Relaxed point defects in CuHg2AlSe4 (I-4)

Each is one defect in a periodic cell, named by the atoms that it adds and removes. Nearby atoms may have rearranged, and its site needn't be the most stable one. Unless it was free, the lattice is the bulk crystal's, which may come from another functional.

One interstitial H atom (Al6Cu6HHg12Se24, charge +1), loosely relaxed in r2SCAN:
49
Lattice="2.9578 -8.8735 -5.7653 2.9578 8.8735 -5.7653 8.8735 -2.9578 5.7653" pbc="T T T"
Hg 5.913 -2.932 -8.636
Al 8.856 0.003 -8.63
Se 7.63 -4.432 -7.204
Se 4.189 -1.483 -7.191
Se 10.106 -1.463 -7.197
Se 7.634 1.488 -7.198
Se 4.196 4.44 -7.208
Hg 5.881 -5.894 -5.815
Cu 8.87 -2.952 -5.778
Cu 14.775 -2.955 -5.756
Hg 5.906 0.022 -5.815
Cu 2.972 2.969 -5.767
Cu 8.867 2.959 -5.759
Cu 2.967 -2.96 -5.741
Se 7.35 -1.737 -4.367
Se 7.382 4.241 -4.374
Se 7.35 -7.593 -4.298
Se 4.452 -4.199 -4.321
Se 10.334 -4.164 -4.305
Se 13.299 -1.713 -4.327
Se 4.436 1.713 -4.343
Se 10.358 1.727 -4.336
Se 4.428 7.65 -4.322
Hg 9.031 -0.196 -3.059
Al 5.86 3.053 -2.971
Hg 2.958 -5.916 -2.898
Hg 8.9 -5.921 -2.856
Al 5.927 -2.974 -2.871
Al 11.854 -2.954 -2.868
Hg 2.908 0.036 -2.907
Al 11.827 2.956 -2.867
Hg 8.847 5.92 -2.871
Se 7.4 1.68 -1.657
Se 4.65 -1.481 -1.484
Se 10.601 -7.388 -1.416
Se 7.151 -4.448 -1.434
Se 10.622 -1.504 -1.403
Se 1.219 1.484 -1.427
Se 10.589 4.451 -1.446
H 6.403 0.877 -0.775
Hg 8.877 -8.875 -0.012
Hg 8.894 -3.02 -0.036
Hg 2.908 -2.927 -0.019
Hg 8.999 3.074 0.197
Cu 5.629 -0.348 0.329
Se 10.349 -4.693 1.45
Se 7.465 -1.287 1.454
Se 10.372 1.219 1.46
Al 8.87 0.019 2.908

One interstitial H atom (Al6Cu6HHg12Se24, charge -1), loosely relaxed in r2SCAN:
49
Lattice="2.9578 -8.8735 -5.7653 2.9578 8.8735 -5.7653 8.8735 -2.9578 5.7653" pbc="T T T"
Hg 5.998 -2.922 -8.658
Se 7.653 -4.466 -7.177
Se 4.23 -1.486 -7.186
Se 10.114 -1.485 -7.215
Se 7.649 1.461 -7.198
Se 4.247 4.439 -7.233
Hg 5.829 -6.007 -5.883
Cu 8.915 -2.99 -5.753
Cu 3.089 2.91 -5.79
Cu 8.865 2.965 -5.755
Cu 2.991 -2.907 -5.684
Hg 11.768 -0.051 -5.684
Hg 5.967 -0.038 -5.739
Se 4.463 7.695 -4.367
Se 7.38 -7.583 -4.335
Se 4.501 -4.19 -4.332
Se 10.396 -4.198 -4.302
Se 7.435 -1.744 -4.302
Se 13.323 -1.739 -4.308
Se 4.492 1.661 -4.306
Se 10.335 1.731 -4.286
Se 7.357 4.203 -4.344
Al 5.949 -8.852 -2.897
Hg 3.011 -5.912 -2.937
Al 11.852 -2.966 -2.854
Al 5.91 -2.929 -2.86
Al 5.926 2.951 -2.875
Hg 8.896 5.834 -2.864
Hg 8.937 -5.946 -2.801
Hg 8.858 0.004 -2.825
Hg 2.784 0.166 -2.774
Se 1.035 1.695 -1.572
Se 4.635 -1.412 -1.495
Se 7.132 -4.418 -1.433
Se 10.617 -1.492 -1.412
Se 7.161 1.501 -1.413
Se 10.623 4.423 -1.395
Se 10.537 -7.369 -1.215
Cu 0.055 0.103 -0.081
Hg 8.879 -2.993 -0.002
Hg 2.977 -2.91 -0.042
Cu 5.898 -0.011 0.015
Hg 8.949 2.881 0.1
Se 7.329 -1.351 1.395
Se 10.556 1.223 1.428
Se 10.361 -4.643 1.489
H 7.645 1.466 1.663
Al 8.512 0.454 2.545
Al 8.883 -5.905 2.901

One interstitial H atom (Al6Cu6HHg12Se24, atomic moments summing to 0.8 μB), loosely relaxed in r2SCAN:
49
Lattice="2.9578 -8.8735 -5.7653 2.9578 8.8735 -5.7653 8.8735 -2.9578 5.7653" pbc="T T T"
Hg 5.995 -2.921 -8.637
Se 7.646 -4.457 -7.17
Se 4.219 -1.483 -7.187
Se 10.104 -1.481 -7.209
Se 7.64 1.474 -7.189
Se 4.242 4.451 -7.23
Hg 5.839 -6.004 -5.88
Hg 5.948 -0.025 -5.755
Cu 3.081 2.929 -5.775
Cu 8.901 -2.974 -5.742
Cu 2.985 -2.913 -5.683
Hg 11.768 -0.05 -5.697
Se 4.451 7.689 -4.361
Se 7.38 -7.586 -4.321
Se 4.494 -4.195 -4.335
Se 10.392 -4.191 -4.307
Se 7.42 -1.723 -4.307
Se 13.326 -1.725 -4.31
Se 4.469 1.675 -4.3
Se 10.334 1.729 -4.295
Se 7.357 4.209 -4.348
Al 5.929 -8.848 -2.889
Hg 3.008 -5.907 -2.921
Al 11.851 -2.953 -2.859
Al 5.915 -2.933 -2.865
Al 5.922 2.967 -2.878
Hg 8.862 5.848 -2.857
Hg 8.959 -5.948 -2.83
Hg 8.863 0.008 -2.846
Hg 2.812 0.136 -2.771
Se 1.059 1.662 -1.558
Se 4.658 -1.421 -1.472
Se 7.144 -4.438 -1.447
Se 10.613 -1.479 -1.414
Se 7.16 1.501 -1.422
Se 10.609 4.435 -1.402
Se 10.557 -7.383 -1.235
Cu 0.047 0.089 -0.06
Cu 5.916 -5.9 0.015
Hg 8.887 -3.007 -0.037
Hg 2.972 -2.906 -0.04
Cu 5.921 0.002 0.041
Hg 8.924 2.902 0.063
Se 7.342 -1.362 1.398
Se 10.535 1.238 1.416
Se 10.356 -4.638 1.489
H 7.7 1.405 1.66
Al 8.562 0.382 2.584
Al 8.872 -5.902 2.895

One interstitial Ag atom (AgAl6Cu6Hg12Se24, charge +1), relaxed in r2SCAN:
49
Lattice="2.9578 -8.8735 -5.7653 2.9578 8.8735 -5.7653 8.8735 -2.9578 5.7653" pbc="T T T"
Cu 5.917 0.008 -11.507
Hg 5.979 -2.949 -8.643
Al 8.869 0.005 -8.638
Se 7.587 -4.49 -7.182
Se 10.104 -1.494 -7.229
Se 7.647 1.522 -7.24
Se 4.223 4.475 -7.214
Se 4.275 -1.314 -7.117
Cu 8.774 -2.922 -5.869
Cu 3.069 2.912 -5.851
Hg 5.872 -5.967 -5.724
Hg 11.635 -0.112 -5.565
Hg 6.096 0.142 -5.607
Se 4.448 -4.165 -4.38
Se 10.332 -4.095 -4.351
Se 7.39 -7.661 -4.335
Se 7.419 -1.731 -4.31
Se 13.326 -1.701 -4.318
Se 4.428 1.714 -4.304
Se 10.308 1.771 -4.307
Se 7.37 4.199 -4.334
Se 4.444 7.64 -4.328
Ag 11.832 -5.916 -3.081
Hg 2.969 -5.851 -2.928
Hg 8.797 -5.937 -2.867
Al 5.911 -2.963 -2.893
Al 11.836 -2.887 -2.855
Hg 2.941 -0.07 -2.915
Hg 8.861 0.018 -2.861
Al 5.898 2.979 -2.884
Se 4.687 -1.49 -1.45
Se 10.628 4.469 -1.457
Se 10.516 -7.575 -1.368
Se 7.161 -4.409 -1.434
Se 10.569 -1.451 -1.423
Se 1.268 1.421 -1.434
Se 7.096 1.467 -1.433
Hg 8.874 2.966 -0.241
Cu 11.837 -5.932 -0.145
Cu 5.904 -5.877 -0.024
Hg 8.893 -2.967 0.013
Hg 2.97 -2.931 -0.004
Cu 5.906 -0.036 0.016
Se 10.361 -4.719 1.378
Se 7.405 -1.267 1.419
Se 10.376 1.133 1.411
Hg 5.913 -2.961 2.833
Al 8.895 -5.904 2.868
Al 8.883 -0.088 2.902

One interstitial Ag atom (AgAl6Cu6Hg12Se24, charge -1), relaxed in r2SCAN:
49
Lattice="2.9578 -8.8735 -5.7653 2.9578 8.8735 -5.7653 8.8735 -2.9578 5.7653" pbc="T T T"
Cu 5.947 -0.008 -11.469
Al 8.765 -0.082 -8.685
Hg 5.755 -3.076 -8.626
Se 7.572 -4.469 -7.181
Se 10.047 -1.49 -7.226
Se 4.161 -1.444 -7.221
Se 7.621 1.428 -7.201
Se 4.218 4.486 -7.216
Cu 3.001 -3.003 -5.816
Cu 8.805 -2.957 -5.799
Hg 11.786 -0.064 -5.802
Hg 5.891 -0.017 -5.752
Cu 8.809 2.892 -5.719
Hg 6.012 -5.957 -5.585
Se 10.517 -3.973 -4.49
Se 4.398 1.726 -4.379
Se 7.3 -7.82 -4.306
Se 4.507 -4.156 -4.31
Se 7.359 -1.737 -4.32
Se 13.398 -1.638 -4.309
Se 10.369 1.704 -4.344
Se 7.312 4.158 -4.311
Se 4.316 7.487 -4.269
Ag 10.742 -6.833 -3.924
Hg 3.023 -5.862 -2.883
Al 11.89 -2.879 -2.941
Hg 3.008 -0.054 -2.852
Hg 8.845 0.003 -2.917
Al 5.819 2.947 -2.885
Al 5.88 -2.9 -2.82
Hg 8.634 -5.653 -2.733
Se 10.739 4.567 -1.616
Se 10.588 -1.467 -1.483
Se 7.139 1.507 -1.473
Se 4.715 -1.42 -1.372
Se 10.764 -7.642 -1.298
Se 1.398 1.379 -1.329
Se 6.919 -4.244 -1.192
Hg 8.915 3.247 -0.397
Cu 11.84 0.005 -0.091
Hg 8.936 -2.979 -0.01
Hg 2.981 -2.888 0.003
Cu 6.052 0.071 0.098
Se 10.412 -4.711 1.372
Se 10.297 1.119 1.421
Se 7.486 -1.269 1.489
Al 8.937 -5.924 2.803
Hg 5.81 -2.906 2.77
Al 9.015 -0.187 3.02

One interstitial Ag atom (AgAl6Cu6Hg12Se24, atomic moments summing to 0.7 μB), relaxed in r2SCAN:
49
Lattice="2.9578 -8.8735 -5.7653 2.9578 8.8735 -5.7653 8.8735 -2.9578 5.7653" pbc="T T T"
Cu 5.951 -0.001 -11.451
Hg 5.805 -3.041 -8.661
Al 8.81 -0.053 -8.634
Se 7.586 -4.462 -7.205
Se 4.181 -1.469 -7.215
Se 10.071 -1.502 -7.193
Se 7.622 1.453 -7.193
Se 4.214 4.473 -7.201
Cu 3 -2.997 -5.795
Cu 8.807 -2.977 -5.789
Hg 5.895 -0.008 -5.767
Hg 11.791 -0.049 -5.779
Hg 5.968 -5.925 -5.67
Cu 8.822 2.913 -5.719
Se 10.403 -4.108 -4.398
Se 4.407 1.713 -4.366
Se 7.342 -7.721 -4.284
Se 4.476 -4.182 -4.296
Se 7.357 -1.734 -4.334
Se 13.337 -1.686 -4.318
Se 10.374 1.717 -4.337
Se 7.329 4.177 -4.329
Se 4.389 7.545 -4.277
Ag 10.74 -6.841 -3.988
Hg 2.977 -5.893 -2.876
Al 11.859 -2.938 -2.909
Hg 3.023 -0.049 -2.857
Hg 8.866 -0.019 -2.941
Al 5.84 2.953 -2.899
Hg 8.555 -5.719 -2.762
Al 5.883 -2.902 -2.838
Se 10.74 4.579 -1.588
Se 10.588 -1.481 -1.477
Se 7.144 1.488 -1.489
Se 10.678 -7.542 -1.36
Se 4.736 -1.426 -1.353
Se 1.37 1.392 -1.333
Se 7.005 -4.28 -1.236
Hg 8.914 3.219 -0.464
Cu 11.843 -0.012 -0.077
Hg 8.967 -2.951 0.037
Hg 2.969 -2.899 -0.016
Cu 6.051 0.081 0.116
Se 10.421 -4.703 1.406
Se 10.316 1.139 1.421
Se 7.477 -1.269 1.497
Al 8.934 -5.924 2.828
Hg 5.817 -2.915 2.779
Al 9.002 -0.146 3.014

One interstitial Zn atom (Al6Cu6Hg12Se24Zn), loosely relaxed in r2SCAN:
49
Lattice="2.9578 -8.8735 -5.7653 2.9578 8.8735 -5.7653 8.8735 -2.9578 5.7653" pbc="T T T"
Cu 5.914 -0.021 -11.498
Hg 5.624 -2.985 -8.671
Al 8.682 -0.171 -8.595
Se 7.57 -4.55 -7.212
Se 10.07 -1.508 -7.175
Se 7.643 1.458 -7.166
Se 4.222 4.499 -7.185
Se 4.194 -1.395 -7.111
Cu 8.908 -3.129 -5.782
Hg 11.817 -0.015 -5.787
Cu 3.042 2.984 -5.762
Hg 6.006 -0.032 -5.696
Hg 5.661 -6.061 -5.578
Zn 8.831 -5.949 -5.511
Se 7.009 -8.028 -4.484
Se 10.717 -3.868 -4.388
Se 7.382 4.213 -4.389
Se 4.472 -4.083 -4.347
Se 7.47 -1.787 -4.314
Se 13.485 -1.538 -4.303
Se 4.471 1.701 -4.339
Se 10.368 1.726 -4.314
Se 4.27 7.458 -4.271
Hg 8.881 -5.945 -3.071
Hg 9.028 -0.119 -2.954
Hg 2.957 -0.005 -2.903
Al 5.935 2.975 -2.947
Hg 3.075 -5.789 -2.834
Al 5.983 -2.976 -2.844
Al 12.048 -2.756 -2.837
Se 4.714 -1.471 -1.485
Se 1.178 1.429 -1.498
Se 7.246 1.572 -1.465
Se 10.601 4.494 -1.508
Se 10.553 -7.39 -1.432
Se 7.192 -4.478 -1.44
Se 10.652 -1.473 -1.359
Cu 5.897 0.132 -0.064
Cu 5.958 -5.921 0.01
Cu 11.764 -5.886 -0.026
Hg 8.814 -2.957 -0.013
Hg 2.983 -2.858 -0.021
Hg 9.068 3.089 0.142
Se 10.323 -4.656 1.428
Se 7.332 -1.202 1.396
Se 10.295 1.111 1.424
Hg 5.853 -2.918 2.835
Al 8.887 -5.898 2.892
Al 8.773 -0.021 2.909

One interstitial Zn atom (Al6Cu6Hg12Se24Zn, charge +1, atomic moments summing to 0.6 μB), relaxed in r2SCAN:
49
Lattice="2.9578 -8.8735 -5.7653 2.9578 8.8735 -5.7653 8.8735 -2.9578 5.7653" pbc="T T T"
Cu 5.921 -0.011 -11.495
Hg 5.705 -2.859 -8.734
Al 8.765 -0.111 -8.563
Se 7.568 -4.532 -7.237
Se 7.634 1.476 -7.177
Se 4.202 4.484 -7.181
Se 10.082 -1.517 -7.145
Se 4.191 -1.434 -7.106
Cu 8.901 -3.151 -5.765
Hg 11.81 -0.008 -5.756
Cu 3.023 2.962 -5.762
Hg 5.627 -5.971 -5.688
Hg 6 -0.018 -5.724
Zn 8.84 -5.95 -5.587
Se 7.167 -7.761 -4.352
Se 7.401 4.227 -4.381
Se 4.415 -4.119 -4.298
Se 10.588 -4.108 -4.329
Se 7.439 -1.796 -4.347
Se 13.373 -1.651 -4.31
Se 4.474 1.692 -4.349
Se 10.359 1.738 -4.321
Se 4.4 7.559 -4.315
Hg 9.049 -0.16 -3.017
Al 5.939 2.975 -2.968
Hg 2.974 -5.871 -2.852
Hg 8.883 -5.926 -2.928
Al 5.95 -2.952 -2.856
Hg 2.98 -0.02 -2.919
Al 11.953 -2.854 -2.807
Se 1.189 1.426 -1.493
Se 7.247 1.55 -1.493
Se 10.607 4.506 -1.493
Se 10.561 -7.404 -1.425
Se 7.175 -4.454 -1.444
Se 10.621 -1.495 -1.357
Se 4.724 -1.443 -1.449
Hg 2.994 -2.908 -0.052
Cu 5.938 -5.916 -0.002
Cu 11.766 -5.902 0.002
Hg 8.802 -2.951 0.023
Cu 5.897 0.168 -0.034
Hg 9.118 2.987 0.027
Se 10.317 -4.652 1.431
Se 7.341 -1.18 1.399
Se 10.356 1.151 1.459
Hg 5.865 -2.902 2.836
Al 8.883 -5.898 2.894
Al 8.809 -0.011 2.895

One interstitial Cl atom (Al6ClCu6Hg12Se24, charge -1), loosely relaxed in r2SCAN:
49
Lattice="2.9578 -8.8735 -5.7653 2.9578 8.8735 -5.7653 8.8735 -2.9578 5.7653" pbc="T T T"
Cu 5.866 -0.012 -11.404
Hg 5.838 3.132 -8.516
Hg 5.572 -3.333 -8.197
Se 7.646 1.509 -7.224
Se 7.648 -4.518 -7.137
Se 10.126 -1.463 -7.148
Se 4.085 4.521 -7.093
Se 4.135 -1.482 -6.853
Hg 5.878 -6.056 -5.75
Cu 8.799 -2.909 -5.761
Hg 5.983 0.069 -5.779
Cu 8.84 2.97 -5.757
Hg 5.853 6.021 -5.696
Cu 2.89 -3.115 -5.626
Se 7.289 4.151 -4.371
Se 7.453 -7.644 -4.299
Se 4.497 -4.265 -4.284
Se 10.202 -4.192 -4.349
Se 7.355 -1.702 -4.301
Se 13.323 -1.471 -4.257
Se 4.393 1.693 -4.329
Se 10.294 1.713 -4.324
Cl 13.35 -4.535 -4.237
Se 4.54 7.634 -4.184
Al 12.028 -3.186 -3.002
Hg 8.729 5.914 -2.98
Al 5.98 -8.86 -2.856
Hg 8.854 -5.885 -2.878
Al 5.926 -2.972 -2.855
Hg 9.02 -0.146 -2.882
Hg 2.901 -0.031 -2.911
Al 5.866 2.909 -2.901
Al 11.747 2.955 -2.879
Se 10.495 4.482 -1.591
Se 10.591 -7.426 -1.464
Se 10.713 -1.637 -1.509
Se 4.639 -1.515 -1.459
Se 7.105 1.344 -1.55
Se 7.147 -4.421 -1.384
Se 1.18 1.394 -1.403
Hg 8.658 2.96 -0.216
Hg 8.86 -8.817 0.006
Hg 8.943 -2.946 -0.041
Cu 5.887 -0.051 -0.015
Cu 11.753 -0.071 -0.004
Se 7.36 -1.317 1.401
Se 10.217 1.083 1.406
Se 10.293 -4.743 1.458
Al 8.817 -0.106 2.881

One interstitial Cl atom (Al6ClCu6Hg12Se24, charge +1), loosely relaxed in r2SCAN:
49
Lattice="2.9578 -8.8735 -5.7653 2.9578 8.8735 -5.7653 8.8735 -2.9578 5.7653" pbc="T T T"
Se 7.326 -1.148 -10.059
Hg 5.913 -2.956 -8.679
Al 8.761 0.053 -8.551
Hg 5.806 2.98 -8.537
Se 7.597 -4.423 -7.292
Se 4.234 -1.563 -7.18
Se 4.095 4.515 -7.16
Se 10.001 -1.449 -7.127
Se 7.584 1.546 -7.103
Hg 5.958 -5.849 -5.776
Cu 8.911 -3.121 -5.787
Cu 2.971 -3.018 -5.757
Hg 5.906 0.003 -5.775
Cu 2.979 -8.713 -5.725
Hg 11.773 -0.091 -5.733
Cu 2.967 2.939 -5.746
Hg 5.794 6.01 -5.735
Se 7.22 -1.959 -4.482
Se 10.446 -4.331 -4.41
Se 10.41 1.997 -4.355
Se 4.357 -4.303 -4.295
Se 13.268 -1.703 -4.266
Se 4.507 1.734 -4.331
Se 7.303 4.328 -4.35
Se 7.271 -7.631 -4.234
Hg 8.888 -5.936 -2.942
Al 11.869 -3.102 -2.89
Al 5.804 -3.043 -2.874
Hg 2.984 0.116 -2.862
Al 5.969 2.946 -2.868
Hg 8.818 -0.918 -2.808
Se 8.702 1.667 -2.687
Se 7.19 -4.404 -1.481
Se 4.614 -1.512 -1.466
Se 10.651 4.705 -1.505
Se 10.504 -7.414 -1.369
Se 1.262 1.567 -1.43
Se 10.729 -1.692 -1.319
Cl 6.439 1.711 -1.058
Cu 5.86 -5.723 -0.03
Hg 9.294 3.021 -0.038
Hg 8.828 -3.056 0.128
Cu 5.62 -0.249 0.247
Se 7.411 -1.21 1.42
Se 10.462 -4.64 1.456
Se 10.34 1.176 1.454
Hg 5.78 -2.809 2.828
Al 8.947 -5.724 2.933
Al 8.816 0.035 2.934

One interstitial Cl atom (Al6ClCu6Hg12Se24, atomic moments summing to 0.7 μB), loosely relaxed in r2SCAN:
49
Lattice="2.9578 -8.8735 -5.7653 2.9578 8.8735 -5.7653 8.8735 -2.9578 5.7653" pbc="T T T"
Se 7.329 -1.16 -10.063
Hg 5.925 -2.958 -8.684
Hg 5.863 2.911 -8.592
Al 8.747 -0.021 -8.488
Se 7.663 -4.381 -7.318
Se 4.231 -1.528 -7.203
Se 4.127 4.473 -7.239
Se 10.087 -1.49 -7.146
Se 7.574 1.502 -7.07
Cu 3.006 -8.726 -5.761
Hg 6.005 -5.805 -5.825
Cu 8.92 -3.069 -5.779
Cu 2.99 -2.988 -5.761
Cu 3.001 2.933 -5.786
Hg 5.744 5.997 -5.79
Hg 5.876 -0.022 -5.719
Se 10.398 -4.316 -4.368
Se 7.297 -1.891 -4.406
Se 10.466 1.876 -4.442
Se 7.279 4.357 -4.418
Se 4.394 -4.284 -4.309
Se 13.266 -1.717 -4.324
Se 4.545 1.777 -4.319
Se 7.188 -7.66 -4.165
Hg 8.854 -6.003 -2.92
Al 11.86 -3.058 -2.907
Al 5.84 -3.034 -2.87
Hg 3.031 0.111 -2.905
Al 6.102 2.883 -2.814
Hg 8.735 -0.581 -2.716
Se 8.466 1.937 -2.463
Se 7.178 -4.435 -1.473
Se 4.616 -1.539 -1.463
Se 10.707 4.622 -1.49
Se 10.61 -7.401 -1.439
Se 10.685 -1.632 -1.373
Se 1.311 1.559 -1.443
Cl 6.035 1.645 -0.909
Hg 8.859 -8.868 -0.02
Cu 5.875 -5.775 0.02
Hg 9.114 3.001 -0.001
Hg 8.844 -3.054 0.072
Cu 5.568 -0.31 0.336
Se 10.467 -4.628 1.442
Se 7.437 -1.231 1.427
Se 10.388 1.19 1.42
Al 8.918 -5.799 2.845
Hg 5.868 -2.942 2.824
Al 8.891 0.018 2.888

One interstitial B atom (Al6BCu6Hg12Se24, charge +3), loosely relaxed in r2SCAN:
49
Lattice="2.9578 -8.8735 -5.7653 2.9578 8.8735 -5.7653 8.8735 -2.9578 5.7653" pbc="T T T"
Hg 6.462 -2.963 -8.59
Hg 5.799 3.06 -8.557
Se 4.175 -1.704 -7.383
Se 10.167 -1.474 -7.26
Se 7.58 1.477 -7.257
Se 7.629 -4.698 -7.087
Se 4.171 4.592 -7.138
Cu 8.565 -2.776 -6.193
Cu 3.38 2.653 -6.157
Cu 8.755 2.981 -5.836
Cu 2.973 -2.974 -5.651
Hg 5.714 -6.012 -5.645
Hg 11.517 -0.182 -5.389
Hg 6.251 0.116 -5.433
Se 7.359 -7.696 -4.401
Se 10.289 1.832 -4.369
Se 4.462 7.702 -4.394
Se 4.414 -4.215 -4.276
Se 7.508 -1.853 -4.314
Se 13.328 -1.689 -4.318
Se 4.427 1.655 -4.348
Se 7.35 4.217 -4.342
Se 10.646 -4.669 -4.017
Al 5.915 -8.865 -2.883
Al 5.887 -2.944 -2.883
Al 11.891 -2.947 -2.855
Hg 2.897 -0.038 -2.864
Hg 8.938 0.016 -2.914
Al 5.922 2.927 -2.934
Hg 8.379 -5.934 -2.822
B 11.852 -5.922 -2.844
Se 10.639 -7.161 -1.63
Se 10.586 -1.498 -1.476
Se 4.688 -1.425 -1.484
Se 7.12 1.385 -1.512
Se 1.204 1.478 -1.479
Se 10.64 4.527 -1.494
Se 7.085 -4.312 -1.323
Hg 8.869 2.97 -0.527
Cu 11.811 -11.78 -0.005
Hg 3.043 -2.877 -0.015
Hg 8.935 -2.938 0.049
Cu 5.932 -0.026 -0.007
Se 10.355 -4.667 1.414
Se 7.428 -1.216 1.389
Se 10.098 1.71 1.753
Al 8.873 -5.875 2.844
Hg 5.954 -2.952 2.753
Al 8.832 -0.009 2.891

One interstitial B atom (Al6BCu6Hg12Se24, charge +1), loosely relaxed in r2SCAN:
49
Lattice="2.9578 -8.8735 -5.7653 2.9578 8.8735 -5.7653 8.8735 -2.9578 5.7653" pbc="T T T"
Cu 5.925 -0.016 -11.479
Hg 5.452 -2.722 -8.739
Al 8.737 -0.106 -8.583
Se 10.076 -1.508 -7.186
Se 7.653 1.523 -7.196
Se 4.202 4.506 -7.171
Se 4.141 -1.311 -6.998
Se 8.025 -5 -6.663
Cu 8.933 -2.95 -5.663
Hg 11.758 -0.008 -5.727
Hg 5.969 0.161 -5.709
Cu 3.022 3.079 -5.677
Hg 5.511 -5.854 -5.622
Se 6.785 -7.993 -4.688
Se 7.362 -1.682 -4.362
Se 7.402 4.203 -4.382
Se 4.344 -3.991 -4.327
Se 13.409 -1.581 -4.293
Se 10.307 1.78 -4.33
Se 4.424 1.758 -4.236
Se 4.3 7.473 -4.235
Se 10.49 -3.881 -4.115
Hg 9.466 -6.589 -3.659
Hg 9.231 -0.323 -3.147
Hg 3.014 -5.8 -2.856
Hg 2.969 -0.085 -2.858
Al 6.029 2.909 -2.922
Al 11.815 2.976 -2.858
Al 6 -3.004 -2.85
Al 11.967 -2.711 -2.737
Se 7.322 -4.613 -1.724
Se 1.186 1.433 -1.492
Se 10.585 4.516 -1.482
Se 10.527 -7.41 -1.438
Se 4.75 -1.514 -1.447
Se 7.362 1.514 -1.408
Se 10.622 -1.41 -1.24
Hg 8.636 -3.014 -0.157
Cu 6.009 -5.795 -0.128
Cu 11.631 -5.805 -0.013
Hg 2.969 -2.887 -0.007
Cu 5.808 0.254 -0.046
B 6.124 2.374 -0.036
Hg 9.109 3.385 0.337
Se 10.217 -4.577 1.441
Se 7.311 -1.191 1.36
Se 10.282 1.216 1.486
Hg 5.866 -2.915 2.812
Al 8.788 -0.059 2.906

One interstitial B atom (Al6BCu6Hg12Se24, charge +2, atomic moments summing to 0.7 μB), relaxed in r2SCAN:
49
Lattice="2.9578 -8.8735 -5.7653 2.9578 8.8735 -5.7653 8.8735 -2.9578 5.7653" pbc="T T T"
Hg 5.523 -2.667 -8.785
Al 8.714 -0.131 -8.52
Se 10.075 -1.524 -7.152
Se 7.61 1.51 -7.178
Se 4.189 4.491 -7.178
Se 4.165 -1.379 -7.005
Se 7.98 -4.981 -6.709
Hg 11.776 0.041 -5.756
Cu 8.902 -2.958 -5.663
Cu 14.764 -2.957 -5.73
Hg 5.958 0.138 -5.693
Cu 3.019 3.027 -5.715
Hg 5.454 -5.873 -5.623
Se 6.977 -7.751 -4.372
Se 7.42 4.206 -4.387
Se 4.328 -4.017 -4.264
Se 7.348 -1.701 -4.342
Se 13.325 -1.646 -4.307
Se 10.307 1.778 -4.335
Se 4.367 7.539 -4.303
Se 10.517 -4.002 -4.232
Se 4.416 1.739 -4.244
Hg 9.312 -6.401 -3.603
Hg 9.262 -0.345 -3.197
Al 6.017 2.92 -2.962
Hg 2.949 -5.865 -2.871
Hg 2.983 -0.117 -2.879
Al 5.977 -2.98 -2.805
Al 11.934 -2.809 -2.717
Se 7.305 -4.594 -1.691
Se 10.523 -7.377 -1.47
Se 1.208 1.425 -1.476
Se 10.59 4.536 -1.525
Se 4.746 -1.46 -1.389
Se 7.353 1.513 -1.426
Se 10.605 -1.457 -1.264
Cu 5.99 -5.818 -0.131
Hg 8.625 -3.008 -0.123
B 6.114 2.421 -0.144
Cu 11.652 -5.848 0.013
Hg 2.979 -2.936 -0.043
Cu 5.797 0.314 0.028
Hg 9.21 3.24 0.228
Se 10.233 -4.578 1.428
Se 7.336 -1.149 1.377
Se 10.363 1.209 1.514
Hg 5.853 -2.87 2.789
Al 8.87 -5.899 2.892
Al 8.816 -0.029 2.924

One interstitial N atom (Al6Cu6Hg12NSe24, charge -3), loosely relaxed in r2SCAN:
49
Lattice="2.9578 -8.8735 -5.7653 2.9578 8.8735 -5.7653 8.8735 -2.9578 5.7653" pbc="T T T"
Al 8.727 -0.023 -8.725
Hg 5.919 -3.083 -8.555
Se 10.087 -1.471 -7.361
Se 4.205 -1.434 -7.201
Se 7.581 1.44 -7.195
Se 4.273 4.434 -7.229
Se 7.671 -4.561 -7.143
Hg 5.625 -6.024 -5.902
Cu 8.85 -2.884 -5.902
Cu 3.056 2.973 -5.768
Cu 2.972 -2.824 -5.71
Hg 5.863 0.048 -5.664
Se 7.065 -7.66 -4.42
Se 10.411 -3.803 -4.352
Se 7.406 -1.727 -4.372
Se 13.321 -1.656 -4.362
Se 10.412 1.72 -4.382
Se 7.333 4.181 -4.427
Se 4.555 -4.093 -4.285
Se 4.368 1.665 -4.26
Se 4.318 7.524 -4.323
N 10.186 -7.17 -4.14
Hg 3.029 -5.909 -3.05
Hg 8.911 -0.007 -2.955
Al 5.912 2.925 -2.951
Hg 8.961 -5.904 -2.947
Al 11.91 -2.832 -2.867
Al 11.832 2.931 -2.858
Hg 8.949 5.711 -2.901
Al 6.056 -2.976 -2.829
Hg 3.015 -0.108 -2.448
Se 1.137 1.385 -1.612
Se 7.194 1.472 -1.604
Se 7.324 -4.508 -1.459
Se 10.631 -1.414 -1.404
Se 4.95 -1.484 -1.296
Se 10.535 4.264 -1.332
Se 11.099 -7.809 -0.915
Hg 8.804 -8.772 -0.329
Cu 5.935 -5.922 -0.053
Hg 2.989 -2.841 -0.1
Hg 8.993 -2.948 0.096
Hg 8.675 2.952 0.298
Cu 6.23 0.481 0.411
Se 7.366 -1.386 1.452
Se 10.474 1.183 1.474
Se 10.393 -4.684 1.557
Al 8.358 0.605 2.539
Cu 8.871 -2.958 5.714
